Relaxed structures: P-3m1 CaMg2Sb2(0001) on C2/c Al2Ge2O7(100)

4 cells of CaMg2Sb2(0001) on 1 of Al2Ge2O7(100), with [1-100] along [010]; the film is strained by +4.3% and −4.1% in the plane and +0.2% along its normal. The learned potential PET-MAD placed the film on the substrate, for up to three pairs of terminations. DFT then relaxed up to 6 Å on each side of the interface, with the rest of the substrate held and the rest of the film rigid, and the same atoms of each slab alone.

The interface (24 Al, 12 Ca, 24 Ge, 24 Mg, 84 O and 24 Sb atoms), relaxed in r2SCAN+rVV10:
192
Lattice="7.7249 0 0 0 9.7034 0 0 0 56" pbc="T T F"
O 5.543 0.933 7.134
O 3.325 2.94 7.054
O 2.178 5.785 7.137
O 4.401 7.789 7.055
Al 4.298 1.856 7.947
Ge 2.691 4.302 7.87
Al 3.426 6.707 7.949
Ge 5.03 9.153 7.868
O 3.518 0.296 8.541
O 4.203 5.147 8.543
O 1.554 3.769 9.094
O 6.169 8.629 9.094
O 4.473 2.219 9.726
O 3.253 7.072 9.726
Al 3.287 0.669 10.298
Al 4.438 5.521 10.3
O 7.193 1.774 10.476
O 5.97 4.431 10.52
O 0.532 6.625 10.473
O 1.756 9.282 10.519
Ge 5.795 2.696 10.811
Ge 1.964 3.609 10.788
Ge 1.93 7.547 10.81
Ge 5.761 8.462 10.788
O 2.126 1.864 11.058
O 5.6 6.717 11.056
O 3.289 4.601 11.226
O 4.436 9.453 11.226
Al 0.595 0.73 11.298
Al 7.132 5.582 11.298
O 0.609 4.174 11.766
O 7.117 9.025 11.766
O 5.168 2.525 12.429
O 2.555 7.378 12.429
O 0.629 0.855 13.11
O 7.096 5.707 13.11
Al 0.591 4.33 13.588
Al 7.134 9.182 13.588
O 3.336 0.558 13.831
O 2.106 3.191 13.826
O 4.389 5.409 13.831
O 5.619 8.042 13.826
Ge 5.785 2.362 14.056
Ge 1.94 7.213 14.056
Ge 1.922 1.458 14.154
Ge 5.803 6.31 14.154
O 5.969 0.629 14.383
O 7.198 3.262 14.378
O 1.756 5.481 14.383
O 0.527 8.114 14.378
Al 3.271 4.342 14.622
Al 4.454 9.193 14.622
O 4.492 2.965 15.1
O 3.233 7.816 15.1
O 1.285 1.291 15.77
O 6.44 6.142 15.77
O 3.233 4.468 16.439
O 4.492 9.32 16.439
Al 4.454 3.091 16.917
Al 3.271 7.943 16.917
O 5.969 1.952 17.156
O 0.527 4.171 17.161
O 1.756 6.804 17.156
O 7.198 9.022 17.161
Ge 1.922 1.123 17.385
Ge 5.803 5.975 17.385
Ge 5.785 0.219 17.484
Ge 1.94 5.071 17.484
O 3.336 2.024 17.708
O 5.619 4.242 17.713
O 4.389 6.875 17.708
O 2.106 9.094 17.713
Al 7.134 3.103 17.952
Al 0.591 7.955 17.952
O 0.629 1.726 18.43
O 7.096 6.578 18.43
O 5.147 0.052 19.099
O 2.578 4.904 19.099
O 7.096 3.229 19.769
O 0.629 8.081 19.769
Al 0.591 1.853 20.247
Al 7.134 6.704 20.247
O 2.106 0.713 20.486
O 4.389 2.932 20.491
O 5.619 5.565 20.486
O 3.336 7.783 20.491
Ge 1.94 4.736 20.715
Ge 5.785 9.588 20.715
Ge 5.803 3.832 20.814
Ge 1.922 8.684 20.814
O 7.198 0.785 21.038
O 1.756 3.004 21.043
O 0.527 5.636 21.038
O 5.969 7.855 21.043
Al 3.271 1.864 21.281
Al 4.454 6.716 21.281
O 4.474 0.471 21.742
O 3.24 5.321 21.763
O 6.442 3.698 22.426
O 1.306 8.547 22.422
O 3.186 1.925 23.131
O 4.533 6.816 23.109
Al 4.445 0.625 23.535
Al 3.318 5.402 23.578
O 0.478 1.696 23.798
O 5.888 9.163 23.822
O 1.866 4.223 23.935
O 7.197 6.485 24.026
Ge 1.826 8.311 24.049
Ge 5.862 3.512 24.055
Ge 5.785 7.426 24.206
O 5.579 1.786 24.339
Ge 1.93 2.461 24.308
O 2.139 6.604 24.281
O 4.474 4.429 24.436
O 3.274 9.269 24.458
Al 7.07 0.655 24.631
Al 0.73 5.436 24.693
O 0.492 8.92 24.965
O 7.181 4.014 25.111
O 5.022 7.42 25.812
O 2.358 1.968 25.937
O 6.963 0.668 26.414
O 1.054 5.418 26.455
Ge 3.564 9.497 26.461
Al 7.411 4.411 26.835
O 2.122 8.476 26.827
Al 0.404 9.095 26.826
O 5.978 5.224 27.408
Ge 5.706 7.006 27.428
O 7.381 7.582 27.367
Mg 1.894 2.393 27.821
Mg 1.553 6.758 27.807
O 0.079 3.16 27.929
Mg 6.567 1.621 28.031
Mg 5.535 4.668 29.248
Sb 4.076 7.129 29.43
Sb 4.259 2.245 29.46
Sb 0.675 0.19 29.557
Sb 0.544 4.93 30.213
Ca 6.829 7.669 30.959
Ca 3.11 9.587 31.275
Ca 6.877 2.156 31.447
Ca 3.118 4.212 31.555
Sb 1.643 6.803 32.968
Sb 1.688 1.975 33.33
Sb 5.579 4.443 33.324
Sb 5.543 9.309 33.289
Mg 4.348 1.991 34.169
Mg 0.485 4.417 34.169
Mg 4.348 6.843 34.169
Mg 0.485 9.268 34.169
Mg 1.667 1.989 36.139
Mg 5.53 4.415 36.139
Mg 1.667 6.841 36.139
Mg 5.53 9.266 36.139
Sb 4.306 1.991 37.071
Sb 0.443 4.417 37.071
Sb 4.306 6.842 37.071
Sb 0.443 9.268 37.071
Ca 6.87 1.991 38.932
Ca 3.007 4.417 38.932
Ca 6.87 6.843 38.932
Ca 3.007 9.268 38.932
Sb 1.711 1.991 40.791
Sb 5.573 4.417 40.791
Sb 1.711 6.843 40.791
Sb 5.573 9.268 40.791
Mg 4.348 1.991 41.724
Mg 0.485 4.417 41.724
Mg 4.348 6.843 41.724
Mg 0.485 9.268 41.724
Mg 1.667 1.989 43.694
Mg 5.53 4.415 43.694
Mg 1.667 6.841 43.694
Mg 5.53 9.266 43.694
Sb 4.306 1.991 44.626
Sb 0.443 4.417 44.626
Sb 4.306 6.842 44.626
Sb 0.443 9.268 44.626
Ca 6.895 1.994 46.456
Ca 3.033 4.419 46.456
Ca 6.895 6.845 46.456
Ca 3.033 9.271 46.456
Sb 1.707 1.991 48.426
Sb 5.57 4.417 48.426
Sb 1.707 6.843 48.426
Sb 5.57 9.269 48.426
Mg 4.354 1.993 49.021
Mg 0.492 4.419 49.021
Mg 4.354 6.845 49.021
Mg 0.492 9.271 49.021

The strained slab of P-3m1 CaMg2Sb2(0001) alone (12 Ca, 24 Mg and 24 Sb atoms), relaxed in r2SCAN+rVV10:
60
Lattice="7.7249 0 0 0 9.7034 0 0 0 33.6" pbc="T T F"
Mg 1.647 1.998 6.713
Mg 5.511 4.421 6.709
Mg 1.648 6.849 6.71
Mg 5.51 9.274 6.711
Sb 4.298 1.996 7.304
Sb 0.436 4.423 7.309
Sb 4.298 6.845 7.304
Sb 0.436 9.273 7.304
Ca 6.829 1.987 9.276
Ca 2.968 4.414 9.277
Ca 6.831 6.836 9.274
Ca 2.967 9.266 9.276
Sb 1.693 1.991 11.11
Sb 5.556 4.416 11.11
Sb 1.694 6.843 11.11
Sb 5.556 9.268 11.109
Mg 4.341 1.993 12.038
Mg 0.479 4.419 12.038
Mg 4.341 6.844 12.038
Mg 0.479 9.27 12.038
Mg 1.661 1.991 14.008
Mg 5.524 4.417 14.008
Mg 1.661 6.842 14.008
Mg 5.524 9.268 14.008
Sb 4.299 1.993 14.94
Sb 0.437 4.418 14.94
Sb 4.299 6.844 14.94
Sb 0.437 9.27 14.94
Ca 6.863 1.993 16.801
Ca 3.001 4.418 16.801
Ca 6.863 6.844 16.801
Ca 3.001 9.27 16.801
Sb 1.704 1.993 18.66
Sb 5.567 4.419 18.66
Sb 1.704 6.845 18.66
Sb 5.567 9.27 18.66
Mg 4.341 1.993 19.593
Mg 0.479 4.419 19.593
Mg 4.341 6.844 19.593
Mg 0.479 9.27 19.593
Mg 1.661 1.991 21.563
Mg 5.524 4.417 21.563
Mg 1.661 6.842 21.563
Mg 5.524 9.268 21.563
Sb 4.299 1.993 22.495
Sb 0.437 4.418 22.495
Sb 4.299 6.844 22.495
Sb 0.437 9.27 22.495
Ca 6.889 1.995 24.325
Ca 3.026 4.421 24.325
Ca 6.889 6.847 24.325
Ca 3.026 9.273 24.325
Sb 1.701 1.993 26.295
Sb 5.563 4.419 26.295
Sb 1.701 6.845 26.295
Sb 5.563 9.271 26.295
Mg 4.348 1.995 26.891
Mg 0.485 4.421 26.891
Mg 4.348 6.847 26.891
Mg 0.485 9.272 26.891
